Relaxed structures: Pm-3m KMgF3(100) on Amm2 BaTiO3(100)

5 cells of KMgF3(100) on 5 of BaTiO3(100), with [01-2] along [031]; the film is strained by +1.7% and +1.5% in the plane and −0.7% along its normal. The learned potential PET-MAD placed the film on the substrate, for up to three pairs of terminations. DFT then relaxed up to 6 Å on each side of the interface, with the rest of the substrate held and the rest of the film rigid, and the same atoms of each slab alone.

The interface (25 Ba, 75 F, 25 K, 25 Mg, 75 O and 25 Ti atoms), relaxed in r2SCAN+rVV10:
250
Lattice="-8.0162 4.0134 0 -4.0345 -8.0268 0 0 0 51.2" pbc="T T F"
O -5.98 -5.962 6.66
Ba -8.033 -4.016 6.707
Ba -4.02 -4.016 6.707
O -9.983 -1.949 6.66
O -5.97 -1.949 6.66
O -1.956 -1.949 6.66
Ba -8.022 -0.002 6.707
Ba -4.009 -0.002 6.707
O -5.959 2.065 6.66
Ba -8.012 4.011 6.707
Ti -6.064 -6.054 8.552
O -7.977 -5.98 8.566
O -3.964 -5.98 8.566
O -10.003 -3.945 8.566
O -5.99 -3.945 8.566
Ti -10.067 -2.04 8.552
O -7.966 -1.967 8.566
Ti -6.053 -2.04 8.552
O -3.953 -1.967 8.566
Ti -2.04 -2.04 8.552
O -9.992 0.068 8.566
O -5.979 0.068 8.566
O -1.966 0.068 8.566
O -7.956 2.046 8.566
Ti -6.043 1.973 8.552
O -5.981 -5.965 10.595
Ba -12.045 -4.01 10.603
Ba -8.031 -4.01 10.603
Ba -4.018 -4.01 10.603
O -9.984 -1.951 10.595
O -5.971 -1.951 10.595
O -1.958 -1.951 10.595
Ba -8.021 0.003 10.603
Ba -4.007 0.003 10.603
O -5.96 2.062 10.595
Ti -6.077 -6.061 12.565
O -7.961 -5.971 12.565
O -3.948 -5.971 12.565
O -9.995 -3.932 12.565
O -5.982 -3.932 12.565
Ti -10.08 -2.048 12.565
O -7.951 -1.958 12.565
Ti -6.067 -2.048 12.565
O -3.937 -1.958 12.565
Ti -2.054 -2.048 12.565
O -9.985 0.081 12.565
O -5.971 0.081 12.565
O -1.958 0.081 12.565
Ti -6.056 1.965 12.565
O -7.94 2.055 12.565
O -5.981 -5.965 14.551
Ba -12.045 -4.008 14.551
Ba -8.032 -4.008 14.551
Ba -4.019 -4.008 14.551
O -9.984 -1.952 14.551
O -5.97 -1.952 14.551
O -1.957 -1.952 14.551
Ba -8.022 0.005 14.551
Ba -4.008 0.005 14.551
O -5.96 2.062 14.551
Ti -6.077 -6.061 16.537
O -7.961 -5.971 16.537
O -3.948 -5.971 16.537
O -9.995 -3.932 16.537
O -5.982 -3.932 16.537
Ti -10.08 -2.048 16.537
O -7.951 -1.958 16.537
Ti -6.067 -2.048 16.537
O -3.937 -1.958 16.537
Ti -2.054 -2.048 16.537
O -9.985 0.081 16.537
O -5.971 0.081 16.537
O -1.958 0.081 16.537
Ti -6.056 1.965 16.537
O -7.94 2.055 16.537
O -5.981 -5.965 18.522
Ba -12.045 -4.008 18.522
Ba -8.032 -4.008 18.522
Ba -4.019 -4.008 18.522
O -9.984 -1.952 18.522
O -5.97 -1.952 18.522
O -1.957 -1.952 18.522
Ba -8.022 0.005 18.522
Ba -4.008 0.005 18.522
O -5.96 2.062 18.522
Ti -6.045 1.975 20.422
Ti -6.106 -6.083 20.516
O -7.984 -5.965 20.521
O -3.934 -5.989 20.506
O -9.969 -3.951 20.521
O -5.997 -3.921 20.503
Ti -10.08 -2.07 20.511
Ti -6.097 -2.066 20.523
Ti -2.067 -2.051 20.507
O -7.951 -1.947 20.505
O -3.91 -1.944 20.497
O -9.967 0.088 20.5
O -5.959 0.133 20.518
O -1.96 0.096 20.501
O -7.888 2.079 20.514
Ba -4.03 -3.996 22.421
O -5.935 -1.888 22.44
O -6.047 -5.978 22.474
O -9.969 -1.993 22.472
O -1.893 -1.939 22.456
Ba -7.992 0.011 22.542
Ba -4.029 0.048 22.596
Ba -7.971 3.989 22.568
Ba -8.075 -4.037 22.673
O -5.977 2.06 22.787
O -3.965 -5.905 24.282
O -5.907 -3.921 24.297
O -1.973 -3.911 24.3
O -3.908 -1.973 24.307
O -7.834 -1.924 24.35
Ti -5.978 -6.123 24.395
Ti -6.065 -2.147 24.386
Ti -2.131 -2.062 24.37
Ti -10.16 -1.902 24.39
O -1.895 0.069 24.355
Ti -6.136 1.908 24.607
O -6.056 0.107 24.747
O -7.946 2.198 24.738
O -7.791 -6.037 24.763
O -9.873 -3.661 24.791
F -5.567 -5.376 26.408
F -2.317 -2.42 26.427
F -5.451 -2.275 26.398
Mg -4.053 -3.953 26.452
F -10.599 -1.435 26.451
Mg -9.492 -3.205 26.887
Mg -6.506 -0.534 26.89
Mg -3.323 1.647 26.903
Mg -8.648 2.683 26.885
F -8.015 -1.847 27.027
F -1.985 0.151 27.035
F -8.376 -4.735 27.122
F -11.148 -4.237 27.118
F -4.863 0.528 27.118
F -7.584 1.032 27.115
F -4.024 -3.868 28.441
K -4.413 -6.673 28.796
K -6.808 -3.451 28.808
F -9.635 -2.965 28.846
F -0.868 -1.485 28.843
K -3.57 -1.075 28.779
F -6.36 -0.77 28.842
K -9.223 -0.254 28.767
F -7.112 -6.244 28.852
K -5.984 2.158 28.93
F -2.816 -5.445 30.747
F -2.414 -2.684 30.743
Mg -7.2 -6.275 30.788
F -5.579 -5.052 30.756
F -8.406 -4.661 30.791
F -11.228 -4.261 30.789
Mg -3.998 -3.867 30.765
Mg -9.614 -3.049 30.785
F -5.176 -2.288 30.754
F -8.003 -1.859 30.819
Mg -0.79 -1.463 30.783
Mg -6.392 -0.67 30.783
F -1.978 0.144 30.819
F -4.779 0.54 30.786
F -7.6 0.94 30.783
K -4.404 -6.677 32.748
F -7.212 -6.275 32.748
F -3.995 -3.867 32.748
K -6.804 -3.466 32.748
F -9.612 -3.065 32.748
F -0.778 -1.459 32.748
K -3.587 -1.058 32.748
F -6.395 -0.657 32.748
K -9.203 -0.255 32.748
K -5.986 2.153 32.748
Mg -7.212 -6.275 34.71
F -2.796 -5.473 34.71
F -5.604 -5.071 34.71
F -8.412 -4.67 34.71
F -11.22 -4.269 34.71
Mg -3.995 -3.867 34.71
Mg -9.612 -3.065 34.71
F -2.387 -2.663 34.71
F -5.195 -2.262 34.71
F -8.003 -1.861 34.71
Mg -0.778 -1.459 34.71
Mg -6.395 -0.657 34.71
F -1.978 0.146 34.71
F -4.786 0.547 34.71
F -7.595 0.949 34.71
K -4.404 -6.677 36.673
F -7.212 -6.275 36.673
F -3.995 -3.867 36.673
K -6.804 -3.466 36.673
F -9.612 -3.065 36.673
F -0.778 -1.459 36.673
K -3.587 -1.058 36.673
F -6.395 -0.657 36.673
K -9.203 -0.255 36.673
K -5.986 2.153 36.673
Mg -7.212 -6.275 38.635
F -2.796 -5.473 38.635
F -5.604 -5.071 38.635
F -8.412 -4.67 38.635
F -11.22 -4.269 38.635
Mg -3.995 -3.867 38.635
Mg -9.612 -3.065 38.635
F -2.387 -2.663 38.635
F -5.195 -2.262 38.635
F -8.003 -1.861 38.635
Mg -0.778 -1.459 38.635
Mg -6.395 -0.657 38.635
F -1.978 0.146 38.635
F -4.786 0.547 38.635
F -7.595 0.949 38.635
K -4.406 -6.678 40.589
F -7.213 -6.274 40.605
F -3.996 -3.866 40.605
K -6.805 -3.468 40.589
F -9.613 -3.064 40.605
F -0.779 -1.458 40.605
K -3.588 -1.06 40.589
F -6.396 -0.656 40.605
K -9.205 -0.257 40.589
K -5.988 2.151 40.589
Mg -7.214 -6.275 42.582
F -2.795 -5.472 42.563
F -5.603 -5.072 42.563
F -8.412 -4.669 42.563
F -11.22 -4.269 42.563
Mg -3.997 -3.867 42.582
Mg -9.614 -3.064 42.582
F -2.386 -2.663 42.563
F -5.195 -2.261 42.563
F -8.003 -1.861 42.563
Mg -0.78 -1.459 42.582
Mg -6.397 -0.656 42.582
F -1.978 0.147 42.563
F -4.786 0.547 42.563
F -7.594 0.95 42.563
K -4.402 -6.675 44.449
K -6.802 -3.464 44.449
K -3.585 -1.056 44.449
K -9.202 -0.253 44.449
K -5.985 2.155 44.449
F -7.215 -6.274 44.543
F -3.998 -3.866 44.543
F -9.614 -3.063 44.543
F -0.781 -1.458 44.543
F -6.397 -0.655 44.543

The strained slab of Pm-3m KMgF3(100) alone (75 F, 25 K and 25 Mg atoms), relaxed in r2SCAN+rVV10:
125
Lattice="-8.0162 4.0134 0 -4.0345 -8.0268 0 0 0 32" pbc="T T F"
F -2.794 -5.471 7.12
F -5.603 -5.068 7.128
F -8.411 -4.67 7.118
F -11.219 -4.266 7.126
F -2.383 -2.665 7.128
F -5.196 -2.262 7.119
F -8.002 -1.859 7.127
F -1.978 0.147 7.119
F -4.785 0.548 7.127
F -7.596 0.949 7.119
Mg -7.211 -6.274 7.231
Mg -3.993 -3.866 7.232
Mg -9.61 -3.064 7.231
Mg -0.776 -1.458 7.231
Mg -6.393 -0.655 7.231
K -4.403 -6.674 9.095
K -6.799 -3.462 9.097
K -3.582 -1.055 9.093
K -9.198 -0.253 9.092
K -5.983 2.156 9.099
F -7.213 -6.275 9.157
F -3.993 -3.866 9.157
F -9.61 -3.065 9.158
F -0.776 -1.458 9.157
F -6.394 -0.654 9.157
Mg -7.21 -6.275 11.124
F -2.794 -5.473 11.114
F -5.602 -5.071 11.115
F -8.411 -4.671 11.115
F -11.218 -4.269 11.116
Mg -3.992 -3.867 11.124
Mg -9.609 -3.064 11.124
F -2.384 -2.663 11.115
F -5.194 -2.262 11.114
F -8.001 -1.861 11.116
Mg -0.776 -1.459 11.124
Mg -6.392 -0.656 11.124
F -1.976 0.146 11.115
F -4.784 0.548 11.116
F -7.593 0.949 11.115
K -4.401 -6.676 13.087
F -7.21 -6.275 13.087
F -3.992 -3.867 13.087
K -6.801 -3.465 13.087
F -9.609 -3.064 13.087
F -0.775 -1.459 13.087
K -3.584 -1.057 13.087
F -6.392 -0.656 13.087
K -9.2 -0.255 13.087
K -5.983 2.153 13.087
Mg -7.21 -6.275 15.05
F -2.793 -5.472 15.05
F -5.601 -5.071 15.05
F -8.409 -4.669 15.05
F -11.218 -4.268 15.05
Mg -3.992 -3.867 15.05
Mg -9.609 -3.064 15.05
F -2.384 -2.663 15.05
F -5.192 -2.261 15.05
F -8.001 -1.86 15.05
Mg -0.775 -1.459 15.05
Mg -6.392 -0.656 15.05
F -1.975 0.147 15.05
F -4.784 0.548 15.05
F -7.592 0.949 15.05
K -4.401 -6.676 17.012
F -7.21 -6.275 17.012
F -3.992 -3.867 17.012
K -6.801 -3.465 17.012
F -9.609 -3.064 17.012
F -0.775 -1.459 17.012
K -3.584 -1.057 17.012
F -6.392 -0.656 17.012
K -9.2 -0.255 17.012
K -5.983 2.153 17.012
Mg -7.21 -6.275 18.974
F -2.793 -5.472 18.974
F -5.601 -5.071 18.974
F -8.409 -4.669 18.974
F -11.218 -4.268 18.974
Mg -3.992 -3.867 18.974
Mg -9.609 -3.064 18.974
F -2.384 -2.663 18.974
F -5.192 -2.261 18.974
F -8.001 -1.86 18.974
Mg -0.775 -1.459 18.974
Mg -6.392 -0.656 18.974
F -1.975 0.147 18.974
F -4.784 0.548 18.974
F -7.592 0.949 18.974
K -4.403 -6.678 20.928
F -7.21 -6.274 20.944
F -3.993 -3.866 20.944
K -6.803 -3.467 20.928
F -9.61 -3.063 20.944
F -0.776 -1.458 20.944
K -3.586 -1.059 20.928
F -6.393 -0.655 20.944
K -9.202 -0.256 20.928
K -5.985 2.152 20.928
Mg -7.211 -6.275 22.921
F -2.792 -5.471 22.903
F -5.601 -5.071 22.902
F -8.409 -4.668 22.903
F -11.217 -4.268 22.902
Mg -3.994 -3.867 22.921
Mg -9.611 -3.064 22.921
F -2.384 -2.663 22.902
F -5.192 -2.26 22.903
F -8 -1.86 22.902
Mg -0.777 -1.458 22.921
Mg -6.394 -0.656 22.921
F -1.975 0.148 22.903
F -4.783 0.548 22.902
F -7.591 0.95 22.903
K -4.4 -6.674 24.788
K -6.799 -3.464 24.788
K -3.582 -1.056 24.788
K -9.199 -0.253 24.788
K -5.982 2.155 24.788
F -7.212 -6.273 24.882
F -3.995 -3.865 24.882
F -9.612 -3.063 24.882
F -0.778 -1.457 24.882
F -6.395 -0.655 24.882

The interface (25 Ba, 75 F, 25 K, 25 Mg, 75 O and 25 Ti atoms), relaxed in r2SCAN+rVV10:
250
Lattice="-8.0162 4.0134 0 -4.0345 -8.0268 0 0 0 51.84" pbc="T T F"
O -7.891 -5.929 6.728
O -3.878 -5.929 6.728
O -9.95 -3.867 6.729
O -5.936 -3.867 6.729
O -7.881 -1.916 6.728
O -3.867 -1.916 6.728
O -9.939 0.146 6.729
O -5.926 0.146 6.729
O -1.912 0.146 6.729
O -7.87 2.098 6.728
Ti -6.092 -6.077 6.849
Ti -10.095 -2.063 6.849
Ti -6.081 -2.063 6.849
Ti -2.068 -2.063 6.849
Ti -6.071 1.95 6.849
Ba -12.043 -4.007 8.646
Ba -8.029 -4.007 8.646
Ba -4.016 -4.007 8.646
Ba -8.018 0.006 8.646
Ba -4.005 0.006 8.646
O -5.973 -5.959 8.728
O -9.976 -1.945 8.728
O -5.963 -1.945 8.728
O -1.949 -1.945 8.728
O -5.952 2.068 8.728
Ti -6.096 -6.079 10.73
O -7.94 -5.962 10.714
O -3.927 -5.962 10.714
O -9.984 -3.913 10.715
O -5.971 -3.913 10.715
Ti -10.099 -2.066 10.73
Ti -6.086 -2.066 10.73
Ti -2.073 -2.066 10.73
O -7.93 -1.949 10.714
O -3.916 -1.949 10.714
O -9.974 0.1 10.715
O -5.96 0.1 10.715
O -1.947 0.1 10.715
Ti -6.075 1.947 10.73
O -7.919 2.064 10.714
O -5.981 -5.965 12.695
Ba -12.045 -4.008 12.695
Ba -8.032 -4.008 12.695
Ba -4.019 -4.008 12.695
O -9.984 -1.952 12.695
O -5.97 -1.952 12.695
O -1.957 -1.952 12.695
Ba -8.022 0.005 12.695
Ba -4.008 0.005 12.695
O -5.96 2.062 12.695
Ti -6.077 -6.061 14.681
O -7.961 -5.971 14.681
O -3.948 -5.971 14.681
O -9.995 -3.932 14.681
O -5.982 -3.932 14.681
Ti -10.08 -2.048 14.681
O -7.951 -1.958 14.681
Ti -6.067 -2.048 14.681
O -3.937 -1.958 14.681
Ti -2.054 -2.048 14.681
O -9.985 0.081 14.681
O -5.971 0.081 14.681
O -1.958 0.081 14.681
Ti -6.056 1.965 14.681
O -7.94 2.055 14.681
O -5.981 -5.965 16.667
Ba -12.045 -4.008 16.667
Ba -8.032 -4.008 16.667
Ba -4.019 -4.008 16.667
O -9.984 -1.952 16.667
O -5.97 -1.952 16.667
O -1.957 -1.952 16.667
Ba -8.022 0.005 16.667
Ba -4.008 0.005 16.667
O -5.96 2.062 16.667
Ti -6.077 -6.061 18.652
O -7.961 -5.971 18.652
O -3.948 -5.971 18.652
O -9.995 -3.932 18.652
O -5.982 -3.932 18.652
Ti -10.08 -2.048 18.652
O -7.951 -1.958 18.652
Ti -6.067 -2.048 18.652
O -3.937 -1.958 18.652
Ti -2.054 -2.048 18.652
O -9.985 0.081 18.652
O -5.971 0.081 18.652
O -1.958 0.081 18.652
Ti -6.056 1.965 18.652
O -7.94 2.055 18.652
O -5.983 -5.955 20.613
Ba -12.044 -4.009 20.616
Ba -8.05 -4.028 20.624
Ba -3.992 -4.025 20.621
O -9.969 -1.95 20.613
O -1.971 -1.953 20.618
Ba -8.04 0.035 20.625
Ba -3.983 0.033 20.625
O -5.962 2.044 20.619
O -5.974 -1.953 20.683
Ti -6.028 -2.006 22.547
O -7.97 -5.983 22.63
O -3.973 -5.987 22.62
O -10.008 -3.956 22.625
O -1.985 -3.943 22.629
O -1.958 0.051 22.641
O -7.957 2.05 22.645
Ti -6.055 -6.088 22.688
O -5.97 -3.899 22.691
Ti -10.109 -2.037 22.684
O -7.924 -1.964 22.691
Ti -1.999 -2.027 22.702
O -3.986 -1.946 22.71
O -5.981 0.037 22.711
Ti -6.047 2.034 22.7
O -5.971 -6.01 24.542
Ba -7.93 -3.986 24.512
Ba -4.026 -3.92 24.527
O -10.045 -1.955 24.536
Ba -8.018 -0.086 24.528
Ba -4.094 0.015 24.543
O -1.904 -1.968 24.555
O -5.945 2.131 24.55
Ba -4.03 -8.016 24.651
O -5.998 -1.972 24.975
Mg -6.031 -2.004 26.967
F -7.738 -3.299 27.24
F -2.043 -4.022 27.317
F -4.767 -3.705 27.251
F -4.346 -0.729 27.267
F -7.324 -0.324 27.254
F -4.022 1.991 27.31
F -10.495 -2.918 27.417
F -6.936 2.419 27.431
F -5.164 -6.458 27.458
Mg -3.564 -5.295 27.513
Mg -9.332 -4.519 27.49
F -1.609 -1.121 27.468
Mg -2.758 0.475 27.533
Mg -8.538 1.263 27.513
F -6.044 -2.015 29.224
K -6.43 -4.736 29.276
K -3.322 -2.393 29.286
K -8.766 -1.646 29.272
K -5.666 0.712 29.283
F -3.587 -5.207 29.41
F -9.244 -4.479 29.396
K -0.014 -0.011 29.432
F -2.855 0.453 29.423
F -8.495 1.167 29.411
F -5.244 -6.421 31.345
F -4.846 -3.613 31.307
F -7.644 -3.22 31.303
F -10.45 -2.828 31.341
Mg -6.045 -2.016 31.288
F -1.636 -1.206 31.343
F -4.445 -0.813 31.312
F -7.244 -0.421 31.31
F -6.843 2.389 31.341
Mg -3.631 -5.22 31.359
Mg -9.254 -4.437 31.353
F -2.037 -4.022 31.374
Mg -2.834 0.407 31.363
Mg -8.457 1.187 31.359
F -4.028 1.999 31.375
F -3.644 -5.226 33.31
K -6.453 -4.825 33.31
F -9.261 -4.424 33.31
K -3.235 -2.417 33.31
F -6.044 -2.016 33.31
K -8.852 -1.614 33.31
K -0.018 -0.009 33.31
F -2.827 0.392 33.31
K -5.635 0.794 33.31
F -8.443 1.195 33.31
F -5.253 -6.43 35.272
Mg -3.644 -5.226 35.272
Mg -9.261 -4.424 35.272
F -2.036 -4.022 35.272
F -4.844 -3.621 35.272
F -7.652 -3.22 35.272
F -10.461 -2.818 35.272
Mg -6.044 -2.016 35.272
F -1.627 -1.213 35.272
F -4.435 -0.812 35.272
F -7.244 -0.41 35.272
Mg -2.827 0.392 35.272
Mg -8.443 1.195 35.272
F -4.027 1.998 35.272
F -6.835 2.399 35.272
F -3.644 -5.226 37.234
K -6.453 -4.825 37.234
F -9.261 -4.424 37.234
K -3.235 -2.417 37.234
F -6.044 -2.016 37.234
K -8.852 -1.614 37.234
K -0.018 -0.009 37.234
F -2.827 0.392 37.234
K -5.635 0.794 37.234
F -8.443 1.195 37.234
F -5.253 -6.43 39.197
Mg -3.644 -5.226 39.197
Mg -9.261 -4.424 39.197
F -2.036 -4.022 39.197
F -4.844 -3.621 39.197
F -7.652 -3.22 39.197
F -10.461 -2.818 39.197
Mg -6.044 -2.016 39.197
F -1.627 -1.213 39.197
F -4.435 -0.812 39.197
F -7.244 -0.41 39.197
Mg -2.827 0.392 39.197
Mg -8.443 1.195 39.197
F -4.027 1.998 39.197
F -6.835 2.399 39.197
F -3.645 -5.226 41.166
K -6.454 -4.827 41.151
F -9.262 -4.423 41.166
K -3.237 -2.419 41.151
F -6.045 -2.015 41.166
K -8.854 -1.616 41.151
K -0.02 -0.011 41.151
F -2.828 0.393 41.166
K -5.637 0.792 41.151
F -8.444 1.196 41.166
F -5.252 -6.431 43.124
Mg -3.646 -5.226 43.144
Mg -9.263 -4.423 43.144
F -2.035 -4.022 43.124
F -4.843 -3.62 43.125
F -7.652 -3.22 43.124
F -10.46 -2.817 43.125
Mg -6.046 -2.015 43.144
F -1.627 -1.212 43.125
F -4.435 -0.812 43.124
F -7.243 -0.409 43.125
Mg -2.828 0.393 43.144
Mg -8.445 1.195 43.144
F -4.026 1.999 43.125
F -6.835 2.399 43.124
K -6.451 -4.823 45.01
K -3.234 -2.415 45.01
K -8.85 -1.613 45.01
K -0.017 -0.007 45.01
K -5.633 0.795 45.01
F -3.647 -5.225 45.105
F -9.263 -4.422 45.105
F -6.046 -2.014 45.105
F -2.829 0.394 45.105
F -8.446 1.196 45.105

The interface (25 Ba, 75 F, 25 K, 25 Mg, 75 O and 25 Ti atoms), relaxed in r2SCAN+rVV10:
250
Lattice="-8.0162 4.0134 0 -4.0345 -8.0268 0 0 0 51.2" pbc="T T F"
O -5.98 -5.962 6.529
O -9.983 -1.949 6.529
O -5.97 -1.949 6.529
O -1.956 -1.949 6.529
O -5.959 2.065 6.529
Ba -8.033 -4.016 6.576
Ba -4.02 -4.016 6.576
Ba -8.022 -0.002 6.576
Ba -4.009 -0.002 6.576
Ba -8.012 4.011 6.576
Ti -6.064 -6.054 8.421
O -7.977 -5.98 8.435
O -3.964 -5.98 8.435
O -10.003 -3.945 8.435
O -5.99 -3.945 8.435
Ti -10.067 -2.04 8.421
O -7.966 -1.967 8.435
Ti -6.053 -2.04 8.421
O -3.953 -1.967 8.435
Ti -2.04 -2.04 8.421
O -9.992 0.068 8.435
O -5.979 0.068 8.435
O -1.966 0.068 8.435
O -7.956 2.046 8.435
Ti -6.043 1.973 8.421
O -5.981 -5.965 10.464
Ba -12.045 -4.01 10.472
Ba -8.031 -4.01 10.472
Ba -4.018 -4.01 10.472
O -9.984 -1.951 10.464
O -5.971 -1.951 10.464
O -1.958 -1.951 10.464
Ba -8.021 0.003 10.472
Ba -4.007 0.003 10.472
O -5.96 2.062 10.464
Ti -6.077 -6.061 12.434
O -7.961 -5.971 12.434
O -3.948 -5.971 12.434
O -9.995 -3.932 12.434
O -5.982 -3.932 12.434
Ti -10.08 -2.048 12.434
O -7.951 -1.958 12.434
Ti -6.067 -2.048 12.434
O -3.937 -1.958 12.434
Ti -2.054 -2.048 12.434
O -9.985 0.081 12.434
O -5.971 0.081 12.434
O -1.958 0.081 12.434
Ti -6.056 1.965 12.434
O -7.94 2.055 12.434
O -5.981 -5.965 14.419
Ba -12.045 -4.008 14.419
Ba -8.032 -4.008 14.419
Ba -4.019 -4.008 14.419
O -9.984 -1.952 14.419
O -5.97 -1.952 14.419
O -1.957 -1.952 14.419
Ba -8.022 0.005 14.419
Ba -4.008 0.005 14.419
O -5.96 2.062 14.419
Ti -6.077 -6.061 16.405
O -7.961 -5.971 16.405
O -3.948 -5.971 16.405
O -9.995 -3.932 16.405
O -5.982 -3.932 16.405
Ti -10.08 -2.048 16.405
O -7.951 -1.958 16.405
Ti -6.067 -2.048 16.405
O -3.937 -1.958 16.405
Ti -2.054 -2.048 16.405
O -9.985 0.081 16.405
O -5.971 0.081 16.405
O -1.958 0.081 16.405
Ti -6.056 1.965 16.405
O -7.94 2.055 16.405
O -5.981 -5.965 18.391
Ba -12.045 -4.008 18.391
Ba -8.032 -4.008 18.391
Ba -4.019 -4.008 18.391
O -9.984 -1.952 18.391
O -5.97 -1.952 18.391
O -1.957 -1.952 18.391
Ba -8.022 0.005 18.391
Ba -4.008 0.005 18.391
O -5.96 2.062 18.391
Ti -6.066 -2.069 20.323
Ti -6.099 1.941 20.316
Ti -6.088 -6.058 20.351
O -7.937 -5.957 20.363
O -3.932 -5.952 20.409
O -10 -3.917 20.367
O -5.966 -3.918 20.357
Ti -10.101 -2.065 20.405
Ti -2.059 -2.07 20.419
O -7.925 -1.956 20.371
O -3.925 -1.952 20.379
O -9.977 0.087 20.406
O -5.968 0.085 20.361
O -1.938 0.119 20.386
O -7.941 2.054 20.354
O -5.97 2.069 22.268
O -6.003 -5.898 22.395
Ba -8.039 -3.971 22.359
O -9.939 -1.993 22.427
O -5.964 -1.992 22.352
O -1.935 -1.913 22.38
Ba -8.084 -0.013 22.449
Ba -3.957 -0.021 22.369
Ba -4.07 -7.968 22.493
Ba -3.942 -4.045 22.544
Ti -6.057 1.897 24.068
Ti -6.027 -2.017 24.171
O -5.904 0.066 24.224
Ti -6.27 -5.955 24.257
O -8.069 -5.93 24.267
O -7.839 2.077 24.311
O -9.933 -4.02 24.367
O -5.951 -3.897 24.414
Ti -10.008 -2.224 24.442
Ti -2.049 -2.029 24.428
O -7.848 -1.937 24.424
O -3.9 -1.875 24.356
O -9.924 0.214 24.441
O -1.969 0.308 24.412
O -3.75 -5.971 24.462
F -1.663 -1.583 26.294
F -9.8 -2.38 26.637
K -3.905 -0.397 26.69
F -7.103 -5.747 26.887
K -4.466 -5.92 26.982
F -4.233 -3.305 27.031
K -6.894 -3.044 26.993
F -6.495 -0.215 26.999
K -9.141 0.108 26.972
K -6.025 2.659 26.981
F -11.374 -3.791 28.654
Mg -7.279 -5.787 28.842
F -8.566 -4.161 28.775
Mg -9.749 -2.552 28.817
F -2.059 0.611 28.827
F -7.71 1.511 28.816
F -2.899 -4.984 28.907
Mg -4.099 -3.311 28.906
F -8.134 -1.395 28.923
Mg -0.937 -0.976 28.925
Mg -6.493 -0.16 28.895
F -4.887 1.095 28.872
F -5.722 -4.562 29.009
F -2.461 -2.166 28.988
F -5.312 -1.732 29.044
F -7.345 -5.784 30.836
F -9.77 -2.626 30.816
K -3.709 -0.542 30.849
K -4.516 -6.151 30.859
F -4.078 -3.378 30.877
K -6.921 -2.968 30.853
F -0.835 -0.912 30.857
F -6.546 -0.09 30.856
K -9.324 0.23 30.858
K -6.082 2.656 30.851
Mg -7.327 -5.769 32.819
F -2.91 -4.967 32.819
F -5.719 -4.565 32.819
F -8.527 -4.164 32.819
F -11.335 -3.763 32.819
Mg -4.11 -3.361 32.819
Mg -9.727 -2.559 32.819
F -2.502 -2.157 32.819
F -5.31 -1.756 32.819
F -8.118 -1.355 32.819
Mg -0.893 -0.953 32.819
Mg -6.51 -0.151 32.819
F -2.093 0.652 32.819
F -4.901 1.053 32.819
F -7.71 1.455 32.819
K -4.519 -6.171 34.781
F -7.327 -5.769 34.781
F -4.11 -3.361 34.781
K -6.918 -2.96 34.781
F -9.727 -2.559 34.781
F -0.893 -0.953 34.781
K -3.701 -0.552 34.781
F -6.51 -0.151 34.781
K -9.318 0.251 34.781
K -6.101 2.659 34.781
Mg -7.327 -5.769 36.743
F -2.91 -4.967 36.743
F -5.719 -4.565 36.743
F -8.527 -4.164 36.743
F -11.335 -3.763 36.743
Mg -4.11 -3.361 36.743
Mg -9.727 -2.559 36.743
F -2.502 -2.157 36.743
F -5.31 -1.756 36.743
F -8.118 -1.355 36.743
Mg -0.893 -0.953 36.743
Mg -6.51 -0.151 36.743
F -2.093 0.652 36.743
F -4.901 1.053 36.743
F -7.71 1.455 36.743
K -4.519 -6.171 38.705
F -7.327 -5.769 38.705
F -4.11 -3.361 38.705
K -6.918 -2.96 38.705
F -9.727 -2.559 38.705
F -0.893 -0.953 38.705
K -3.701 -0.552 38.705
F -6.51 -0.151 38.705
K -9.318 0.251 38.705
K -6.101 2.659 38.705
Mg -7.325 -5.77 40.669
F -2.913 -4.97 40.678
F -5.72 -4.565 40.677
F -8.53 -4.167 40.678
F -11.337 -3.763 40.677
Mg -4.108 -3.362 40.669
Mg -9.725 -2.559 40.669
F -2.503 -2.157 40.677
F -5.313 -1.759 40.678
F -8.12 -1.354 40.677
Mg -0.891 -0.954 40.669
Mg -6.507 -0.151 40.669
F -2.096 0.649 40.678
F -4.902 1.054 40.677
F -7.712 1.452 40.678
F -7.327 -5.769 42.634
F -4.11 -3.361 42.634
F -9.727 -2.558 42.634
F -0.893 -0.953 42.634
F -6.51 -0.15 42.634
K -4.521 -6.171 42.692
K -6.92 -2.961 42.692
K -3.703 -0.553 42.692
K -9.32 0.25 42.692
K -6.103 2.658 42.692
Mg -7.329 -5.769 44.561
Mg -4.112 -3.361 44.561
Mg -9.729 -2.559 44.561
Mg -0.895 -0.953 44.561
Mg -6.512 -0.151 44.561
F -2.916 -4.969 44.669
F -5.721 -4.564 44.662
F -8.532 -4.167 44.669
F -11.338 -3.761 44.662
F -2.504 -2.156 44.662
F -5.315 -1.758 44.669
F -8.121 -1.353 44.662
F -2.098 0.65 44.669
F -4.903 1.054 44.662
F -7.715 1.452 44.669
